Relaxed structures from a DFT study of the reaction Si-C + H2 → Si-H + H-C of one molecule with one Si-C bond in organosilicate glass (SiCOH) with CH2 as a quarter of its bridges (modelled as Si32C16O48H32)

They can include metastable forms, forms that only their symmetry keeps from distorting, and reference structures, such as a clean host or a free molecule. Many lattices were held, and may come from another functional. Learned potentials proposed many of the starting structures, and made any amorphous part.

A cell of the film with the gas or its products, at a minimum along the reaction's path (16 C, 34 H, 48 O and 32 Si atoms), relaxed in r2SCAN+rVV10:
130
Lattice="12.08 0.0068 0.0927 0.0092 11.5785 -0.2185 0.0942 -0.2168 11.8765" pbc="T T T"
O 8.809 7.111 -0.002
O 8.521 0.607 0.209
H 10.18 3.855 0.336
C 6.611 5.466 0.43
H 1.158 9.622 0.407
O 2.316 1.966 0.563
Si 8.468 5.619 0.631
H 3.85 6.696 0.714
O 11.169 8.009 0.73
Si 1.52 3.307 0.998
Si 3.297 0.792 1.093
O 4.762 1.384 1.369
H 2.435 8.98 1.432
C 1.402 9.35 1.434
Si 11.405 1.543 1.662
O 7.175 2.264 1.75
Si 8.245 1.015 1.767
O 0.176 2.909 1.807
O 1.094 6.544 1.765
C 4.001 6.486 1.784
Si 0.249 7.956 1.801
O 2.415 4.221 1.946
H 10.071 10.134 1.948
H 6.598 10.871 1.873
Si 5.538 5.43 1.953
O 0.133 0.274 2.164
O 5.178 3.869 2.283
H 4.219 7.451 2.262
Si 5.665 2.331 2.367
Si 2.409 5.776 2.378
C 9.09 5.765 2.4
H 9.693 6.681 2.389
Si 1.341 10.893 2.428
O 2.733 0.143 2.474
C 9.796 1.693 2.526
C 7.437 11.216 2.501
H 9.796 4.96 2.643
H 8.097 10.353 2.625
H 10.328 10.466 2.56
H 9.598 2.761 2.687
O 6.36 6.044 3.237
H 9.934 1.264 3.528
C 11.613 8.142 3.606
H 10.633 8.627 3.589
Si 7.882 5.875 3.803
O 2.28 5.683 3.996
O 1.086 10.558 3.999
C 5.62 1.657 4.089
H 11.475 7.149 4.056
H 4.743 10.236 4.167
Si 6.668 0.123 4.355
H 4.581 1.445 4.376
O 8.017 4.437 4.602
O 2.121 8.233 4.609
H 7.921 8.212 4.644
Si 0.708 9.09 4.609
H 6.179 9.33 4.597
H 5.968 2.451 4.763
C 5.654 10.275 4.787
C 8.179 7.23 5.059
Si 2.239 6.72 5.208
H 9.269 7.263 5.236
O 7.909 0.407 5.432
O 0.923 6.486 6.133
O 3.556 6.536 6.105
H 0.487 1.737 6.238
Si 8.322 4.157 6.165
H 0.8 3.477 6.343
C 0.084 9.229 6.337
O 9.934 4.026 6.408
H 11.127 9.592 6.428
Si 5.036 10.275 6.516
O 7.637 2.754 6.604
Si 8.306 1.276 6.732
Si 7.483 6.943 6.773
O 4.028 9.027 6.79
O 9.914 1.472 6.903
C 0.393 2.615 6.889
O 5.897 7.208 6.944
H 0.693 9.963 6.883
O 4.222 0.091 6.998
O 7.688 5.343 7.042
Si 4.343 7.479 7.152
Si 0.255 7.577 7.155
Si 10.676 2.875 7.311
O 10.918 6.934 7.641
H 8.62 8.92 7.663
O 6.182 10.175 7.694
O 7.816 0.601 8.098
C 8.337 7.944 8.077
O 2.874 1.883 8.299
O 1.24 7.764 8.423
Si 3.838 0.608 8.499
Si 1.358 2.443 8.453
O 3.818 7.169 8.661
Si 6.764 11.3 8.731
Si 9.779 7.087 8.787
O 10.382 3.236 8.892
H 7.602 8.143 8.867
O 1.548 3.966 8.991
H 10.596 10.385 9.024
O 3.013 10.974 8.984
H 9.941 0.436 9.184
H 5.772 1.895 9.324
O 9.294 5.616 9.264
C 5.391 0.877 9.48
O 0.562 1.473 9.495
Si 2.434 7.472 9.461
C 10.367 11.261 9.646
O 7.603 10.565 9.92
Si 10.191 4.461 9.965
O 10.494 7.877 10.028
O 11.626 5.202 10.237
Si 1.113 4.846 10.268
O 2.023 6.188 10.367
O 2.639 8.782 10.396
Si 2.498 10.399 10.395
H 5.175 0.778 10.55
Si 11.906 0.405 10.563
O 0.94 10.813 10.597
Si 8.978 10.803 10.799
H 8.745 3.168 11.482
O 1.292 3.931 11.561
C 9.449 4.004 11.586
Si 10.03 8.002 11.579
O 3.42 11.01 11.593
H 6.47 4.357 11.712
H 6.42 6.112 11.689
O 9.355 9.481 11.693
O 11.454 1.162 11.923

A cell of the film with the gas or its products, at a minimum along the reaction's path (16 C, 34 H, 48 O and 32 Si atoms), relaxed in r2SCAN+rVV10:
130
Lattice="12.08 0.0068 0.0927 0.0092 11.5785 -0.2185 0.0942 -0.2168 11.8765" pbc="T T T"
O 8.784 7.14 -0.011
O 8.501 0.619 0.154
O 2.364 2.037 0.335
H 10.267 3.958 0.301
H 1.234 9.545 0.343
C 6.618 5.428 0.418
Si 8.474 5.638 0.613
H 3.848 6.689 0.709
O 11.18 7.99 0.679
Si 1.498 3.271 0.94
Si 3.237 0.823 0.969
O 4.706 1.348 1.34
C 1.433 9.315 1.388
H 2.465 8.952 1.456
Si 11.384 1.454 1.639
Si 8.246 1.029 1.715
O 7.122 2.222 1.689
O 2.408 4.212 1.846
O 1.069 6.528 1.779
C 3.995 6.46 1.776
Si 0.248 7.952 1.763
O 0.305 2.694 1.867
Si 5.529 5.391 1.937
H 6.842 10.676 1.873
O 11.972 0.062 2.233
O 2.532 0.272 2.322
Si 5.626 2.286 2.329
O 5.154 3.831 2.269
Si 2.395 5.744 2.35
H 4.218 7.415 2.271
Si 1.264 10.864 2.349
C 9.77 1.801 2.414
H 9.6 2.883 2.365
C 9.087 5.789 2.384
H 9.653 6.729 2.38
C 7.585 11.19 2.504
H 9.822 5.011 2.63
H 8.38 10.455 2.696
O 6.349 6.007 3.221
H 10.673 8.867 3.447
H 9.856 1.556 3.481
C 11.575 8.245 3.537
Si 7.874 5.86 3.783
O 1.167 10.538 3.941
C 5.628 1.592 4.043
O 2.268 5.601 3.968
H 11.275 7.294 3.997
H 4.775 10.187 4.107
Si 6.708 0.078 4.319
H 4.601 1.372 4.364
H 10.793 11.204 4.361
O 2.101 8.159 4.527
H 6.202 9.274 4.546
O 8.024 4.42 4.574
H 7.909 8.195 4.621
Si 0.732 9.086 4.56
H 10.102 11.106 4.619
H 5.988 2.39 4.707
C 5.684 10.224 4.732
C 8.163 7.214 5.039
Si 2.203 6.66 5.163
H 9.251 7.248 5.222
O 7.898 0.384 5.441
Si 8.321 4.142 6.139
O 0.878 6.452 6.082
O 3.506 6.492 6.085
H 0.507 1.807 6.212
C 0.174 9.224 6.313
H 0.779 3.545 6.386
O 9.931 4.014 6.384
H 11.246 9.66 6.454
Si 5.052 10.227 6.461
O 7.633 2.741 6.579
Si 8.3 1.267 6.73
Si 7.461 6.92 6.747
O 4.035 8.983 6.736
H 0.854 9.907 6.842
O 4.23 0.038 6.938
O 9.908 1.465 6.9
C 0.389 2.656 6.899
O 5.868 7.144 6.9
O 7.687 5.325 7.017
Si 4.318 7.432 7.115
Si 0.251 7.558 7.118
Si 10.665 2.872 7.303
O 10.874 6.997 7.586
H 8.551 8.921 7.629
O 6.196 10.141 7.643
C 8.288 7.942 8.049
O 7.804 0.594 8.094
O 2.86 1.817 8.222
Si 3.823 0.545 8.436
Si 1.368 2.411 8.445
O 1.221 7.665 8.408
O 3.806 7.129 8.63
Si 6.756 11.262 8.7
Si 9.749 7.115 8.752
H 7.553 8.128 8.84
O 10.34 3.231 8.877
O 2.985 10.911 8.908
H 10.563 10.386 8.973
O 1.627 3.884 9.08
H 9.924 0.444 9.169
O 9.273 5.637 9.224
H 5.734 1.838 9.302
C 5.361 0.815 9.441
Si 2.425 7.412 9.443
O 0.554 1.424 9.451
C 10.347 11.251 9.613
Si 10.187 4.491 9.913
O 7.597 10.528 9.891
O 10.454 7.9 10.001
O 11.637 5.237 10.07
Si 1.086 4.822 10.27
Si 2.476 10.355 10.329
O 2.036 6.141 10.383
O 2.626 8.74 10.354
Si 11.895 0.368 10.526
H 5.132 0.702 10.506
O 0.917 10.76 10.542
Si 8.968 10.794 10.771
H 8.843 3.181 11.492
O 3.39 10.997 11.518
O 1.037 3.953 11.615
C 9.504 4.056 11.568
Si 10.019 8.02 11.562
H 6.507 4.3 11.717
H 6.401 6.05 11.657
O 9.369 9.505 11.702
O 11.483 1.133 11.894

A cell of the film with the gas or its products, at a minimum along the reaction's path (16 C, 34 H, 48 O and 32 Si atoms), relaxed in r2SCAN+rVV10:
130
Lattice="12.08 0.0068 0.0927 0.0092 11.5785 -0.2185 0.0942 -0.2168 11.8765" pbc="T T T"
O 8.814 7.184 -0.002
O 11.61 1.454 0.085
O 8.723 0.751 0.272
O 2.629 2.087 0.285
H 10.358 4.026 0.269
H 1.201 9.696 0.343
C 6.692 5.394 0.488
Si 8.542 5.681 0.643
O 11.232 8.019 0.672
H 4.074 6.813 0.827
Si 1.754 3.323 0.873
Si 3.41 0.836 0.98
O 4.885 1.334 1.37
H 2.497 9.064 1.362
C 1.46 9.422 1.364
H 6.801 11.023 1.613
Si 11.637 1.621 1.702
O 2.644 4.37 1.673
Si 0.315 8.026 1.747
Si 8.659 1.198 1.843
O 1.186 6.627 1.757
O 0.679 2.743 1.924
C 4.156 6.526 1.887
Si 5.632 5.352 2.031
O 7.294 2.055 2.05
H 9.944 3.277 2.114
O 2.631 0.339 2.317
Si 2.51 5.84 2.329
O 12.058 0.196 2.356
C 10.066 2.227 2.374
O 5.335 3.773 2.402
C 9.174 5.885 2.409
H 9.61 6.893 2.397
H 4.437 7.43 2.441
Si 1.355 10.948 2.38
Si 5.736 2.196 2.49
H 5.727 9.927 2.451
C 6.68 10.467 2.542
H 10.011 5.216 2.645
H 7.471 9.708 2.582
H 8.778 -0.011 2.664
O 6.456 6.008 3.288
H 10.782 9.004 3.419
H 10.105 2.164 3.471
C 11.65 8.334 3.522
Si 7.982 5.847 3.828
O 2.288 5.603 3.933
H 11.294 7.404 3.984
O 1.311 10.57 3.963
C 5.465 1.384 4.133
H 4.403 1.111 4.213
Si 6.509 11.409 4.171
O 2.173 8.158 4.53
H 4.823 9.755 4.505
O 8.118 4.378 4.556
Si 0.83 9.124 4.559
H 8.064 8.148 4.728
H 5.667 2.084 4.953
H 6.366 9.134 5.005
C 8.251 7.147 5.134
C 5.713 10.007 5.108
O 7.893 0.294 5.222
Si 2.222 6.648 5.15
H 9.324 7.133 5.391
O 0.876 6.474 6.049
Si 8.297 4.053 6.128
O 3.504 6.456 6.1
H 0.5 1.718 6.265
H 0.69 3.47 6.327
C 0.249 9.258 6.308
O 9.896 3.946 6.441
H 11.328 9.713 6.435
O 7.608 2.621 6.473
Si 8.271 1.132 6.567
O 9.869 1.378 6.843
Si 7.444 6.831 6.792
Si 5.011 10.13 6.77
C 0.359 2.597 6.907
O 5.853 7.122 6.91
H 0.934 9.924 6.853
O 4.284 0.015 7.04
O 7.607 5.212 7.011
O 3.937 8.92 6.981
Si 0.284 7.584 7.106
Si 4.297 7.348 7.187
Si 10.624 2.774 7.32
O 10.894 7.057 7.58
H 8.434 8.862 7.679
O 7.738 0.379 7.879
C 8.251 7.867 8.103
O 6.031 10.054 8.059
O 2.922 1.907 8.17
Si 1.419 2.467 8.417
O 1.262 7.654 8.394
Si 3.9 0.667 8.483
O 3.811 6.962 8.691
Si 9.772 7.11 8.755
Si 6.773 11.318 8.79
O 10.312 3.144 8.902
H 7.532 8.001 8.921
O 1.665 3.967 9
O 3.08 11.055 9.001
H 10.679 10.464 9.072
H 10.044 0.525 9.23
H 5.862 2.004 9.167
O 9.323 5.607 9.18
C 5.464 1.015 9.435
O 0.678 1.49 9.486
Si 2.445 7.406 9.46
C 10.466 11.347 9.692
Si 10.199 4.451 9.897
O 10.472 7.902 10.004
O 7.694 10.752 10.007
O 11.652 5.182 10.062
Si 1.116 4.829 10.247
O 2.701 8.772 10.303
O 1.994 6.185 10.438
Si 2.585 10.39 10.37
H 5.257 1.038 10.512
Si 12.035 0.451 10.584
O 1.03 10.816 10.59
Si 9.09 10.919 10.86
H 8.907 3.2 11.577
O 1.14 3.898 11.552
C 9.552 4.089 11.583
Si 10.058 8.061 11.568
O 3.528 10.969 11.571
H 6.427 5.989 11.716
O 9.443 9.563 11.714
H 6.614 4.248 11.804

A cell of the film after the reaction (16 C, 34 H, 48 O and 32 Si atoms), relaxed in r2SCAN+rVV10:
130
Lattice="12.08 0.0068 0.0927 0.0092 11.5785 -0.2185 0.0942 -0.2168 11.8765" pbc="T T T"
O 8.815 7.183 -0.001
O 11.606 1.452 0.088
O 8.714 0.746 0.274
O 2.619 2.084 0.286
H 10.375 4.038 0.265
H 1.19 9.7 0.346
C 6.698 5.382 0.484
Si 8.547 5.678 0.642
O 11.232 8.015 0.674
H 4.073 6.8 0.811
Si 1.748 3.323 0.874
Si 3.403 0.836 0.983
O 4.878 1.336 1.374
H 2.493 9.07 1.357
C 1.455 9.424 1.365
H 6.786 11.042 1.613
Si 11.632 1.621 1.704
O 2.643 4.366 1.673
Si 0.316 8.024 1.748
Si 8.655 1.192 1.847
O 1.19 6.627 1.757
O 0.672 2.746 1.926
C 4.159 6.523 1.873
Si 5.635 5.352 2.024
O 7.289 2.047 2.056
H 9.933 3.273 2.093
O 2.627 0.34 2.321
Si 2.515 5.839 2.326
O 12.055 0.198 2.362
C 10.059 2.228 2.371
O 5.337 3.774 2.403
C 9.178 5.879 2.408
H 9.631 6.879 2.395
H 4.44 7.431 2.418
H 5.72 9.94 2.449
Si 1.349 10.948 2.384
Si 5.731 2.196 2.493
C 6.673 10.479 2.538
H 10.003 5.196 2.648
H 7.464 9.721 2.568
H 8.782 -0.016 2.667
O 6.458 6.015 3.279
H 10.781 8.992 3.427
H 10.095 2.181 3.468
C 11.653 8.327 3.525
Si 7.982 5.853 3.823
O 2.3 5.605 3.932
H 11.304 7.394 3.987
O 1.307 10.568 3.967
C 5.458 1.389 4.138
H 4.395 1.123 4.226
Si 6.503 11.413 4.172
O 2.177 8.159 4.532
H 4.813 9.762 4.504
O 8.115 4.384 4.554
Si 0.831 9.12 4.563
H 8.06 8.156 4.719
H 5.671 2.09 4.954
H 6.357 9.135 4.997
C 8.25 7.157 5.127
C 5.706 10.009 5.104
O 7.886 0.3 5.225
Si 2.229 6.648 5.15
H 9.324 7.146 5.381
O 0.881 6.469 6.046
Si 8.3 4.06 6.126
O 3.508 6.456 6.104
H 0.502 1.712 6.266
H 0.695 3.464 6.324
C 0.254 9.252 6.312
O 9.9 3.947 6.433
H 11.334 9.708 6.445
O 7.608 2.63 6.473
Si 8.267 1.139 6.568
O 9.867 1.381 6.841
Si 7.45 6.84 6.788
Si 5.011 10.131 6.769
C 0.361 2.594 6.907
O 5.858 7.128 6.913
H 0.942 9.915 6.856
O 4.284 0.015 7.044
O 7.617 5.222 7.01
O 3.938 8.92 6.985
Si 0.289 7.576 7.107
Si 4.302 7.349 7.19
Si 10.626 2.776 7.316
O 10.9 7.049 7.583
H 8.456 8.868 7.668
O 7.734 0.392 7.883
C 8.262 7.876 8.096
O 6.037 10.055 8.053
O 2.922 1.905 8.176
Si 1.418 2.464 8.42
O 1.269 7.644 8.393
Si 3.898 0.663 8.489
O 3.818 6.962 8.696
Si 9.776 7.111 8.755
Si 6.773 11.318 8.79
O 10.314 3.15 8.897
H 7.543 8.021 8.912
O 1.663 3.965 9.001
O 3.077 11.05 9.003
H 10.674 10.47 9.068
H 10.039 0.532 9.237
H 5.854 2 9.2
O 9.321 5.611 9.183
C 5.46 1.005 9.448
O 0.676 1.49 9.489
Si 2.45 7.402 9.463
C 10.463 11.349 9.693
Si 10.201 4.455 9.895
O 10.473 7.904 10.005
O 7.695 10.747 10.003
O 11.654 5.188 10.059
Si 1.116 4.829 10.247
O 2.698 8.769 10.306
O 1.999 6.181 10.44
Si 2.581 10.388 10.373
H 5.249 1.005 10.523
Si 12.032 0.45 10.586
O 1.026 10.814 10.591
Si 9.087 10.916 10.861
H 8.927 3.195 11.585
O 1.133 3.898 11.553
C 9.563 4.09 11.583
Si 10.059 8.059 11.569
O 3.522 10.968 11.575
H 6.432 5.965 11.698
O 9.443 9.562 11.715
H 6.628 4.227 11.814

A cell of the film after the gas was taken out (16 C, 32 H, 48 O and 32 Si atoms), relaxed in r2SCAN+rVV10:
128
Lattice="12.08 0.0068 0.0927 0.0092 11.5785 -0.2185 0.0942 -0.2168 11.8765" pbc="T T T"
O 8.787 7.151 0.031
O 8.511 0.638 0.178
H 10.27 3.969 0.34
O 2.372 2.062 0.371
H 1.269 9.552 0.388
C 6.618 5.439 0.459
Si 8.476 5.647 0.652
O 11.184 8.011 0.713
H 3.85 6.704 0.752
Si 3.238 0.844 1.009
Si 1.498 3.29 0.979
O 4.707 1.361 1.388
C 1.442 9.33 1.438
H 2.471 8.965 1.534
Si 8.249 1.039 1.74
Si 11.383 1.468 1.668
O 7.127 2.234 1.716
O 1.061 6.547 1.824
C 3.994 6.473 1.819
Si 0.245 7.975 1.803
O 0.306 2.705 1.903
O 2.404 4.23 1.89
H 6.851 10.674 1.89
Si 5.529 5.402 1.979
O 11.962 0.069 2.254
O 5.159 3.841 2.313
H 4.222 7.427 2.315
O 2.52 0.298 2.358
Si 5.635 2.297 2.369
Si 2.389 5.764 2.391
C 9.091 5.796 2.423
H 9.656 6.736 2.421
Si 1.257 10.886 2.388
C 9.773 1.796 2.459
H 9.601 2.879 2.456
C 7.591 11.193 2.519
H 9.825 5.018 2.668
H 8.392 10.465 2.713
O 6.353 6.018 3.261
H 9.868 1.506 3.515
H 10.671 8.926 3.464
C 11.56 8.287 3.57
Si 7.877 5.865 3.823
O 2.255 5.626 4.008
H 11.236 7.346 4.034
O 1.149 10.572 3.983
C 5.654 1.599 4.082
H 4.805 10.196 4.135
Si 6.736 0.082 4.343
H 4.63 1.377 4.411
O 8.024 4.421 4.609
O 2.086 8.189 4.567
Si 0.718 9.119 4.598
H 6.227 9.283 4.588
H 6.018 2.395 4.745
H 7.926 8.196 4.674
C 5.709 10.233 4.767
C 8.168 7.21 5.087
Si 2.186 6.688 5.2
H 9.254 7.233 5.28
O 7.952 0.383 5.439
O 0.858 6.483 6.116
O 3.489 6.512 6.121
H 0.535 1.864 6.235
Si 8.324 4.139 6.173
C 0.149 9.254 6.349
H 0.786 3.601 6.445
O 9.935 4.027 6.421
H 11.216 9.681 6.48
Si 5.063 10.238 6.491
O 7.653 2.727 6.603
Si 8.335 1.257 6.739
Si 7.452 6.911 6.788
O 4.042 8.996 6.76
O 9.941 1.471 6.915
C 0.405 2.697 6.939
O 5.858 7.137 6.931
H 0.819 9.944 6.881
O 4.241 0.049 6.966
O 7.676 5.314 7.055
Si 4.312 7.445 7.146
Si 0.235 7.587 7.155
Si 10.677 2.886 7.336
O 10.862 7.017 7.624
H 8.523 8.916 7.676
O 6.198 10.144 7.678
O 7.835 0.572 8.096
C 8.27 7.936 8.095
O 2.872 1.832 8.25
O 1.213 7.695 8.439
Si 3.841 0.563 8.464
Si 1.384 2.431 8.481
O 3.797 7.151 8.662
Si 6.775 11.271 8.719
Si 9.739 7.12 8.792
O 10.335 3.231 8.91
H 7.533 8.113 8.887
O 3.005 10.934 8.947
H 10.584 10.389 9.014
O 1.653 3.896 9.131
H 9.938 0.445 9.192
H 5.764 1.86 9.295
O 9.272 5.639 9.261
C 5.389 0.84 9.454
O 0.564 1.443 9.481
Si 2.417 7.437 9.475
C 10.361 11.261 9.645
Si 10.187 4.492 9.947
O 7.61 10.542 9.917
O 10.449 7.906 10.038
O 11.639 5.237 10.092
Si 1.089 4.839 10.307
O 2.026 6.167 10.416
O 2.626 8.763 10.387
Si 2.486 10.379 10.366
H 5.169 0.745 10.523
Si 11.904 0.389 10.558
O 0.929 10.786 10.58
Si 8.978 10.808 10.801
H 8.846 3.19 11.534
C 9.507 4.064 11.605
Si 10.019 8.033 11.599
O 3.397 11.018 11.558
O 1.035 3.979 11.659
H 6.404 6.064 11.7
O 9.37 9.519 11.735
H 6.506 4.313 11.756
O 11.485 1.159 11.922
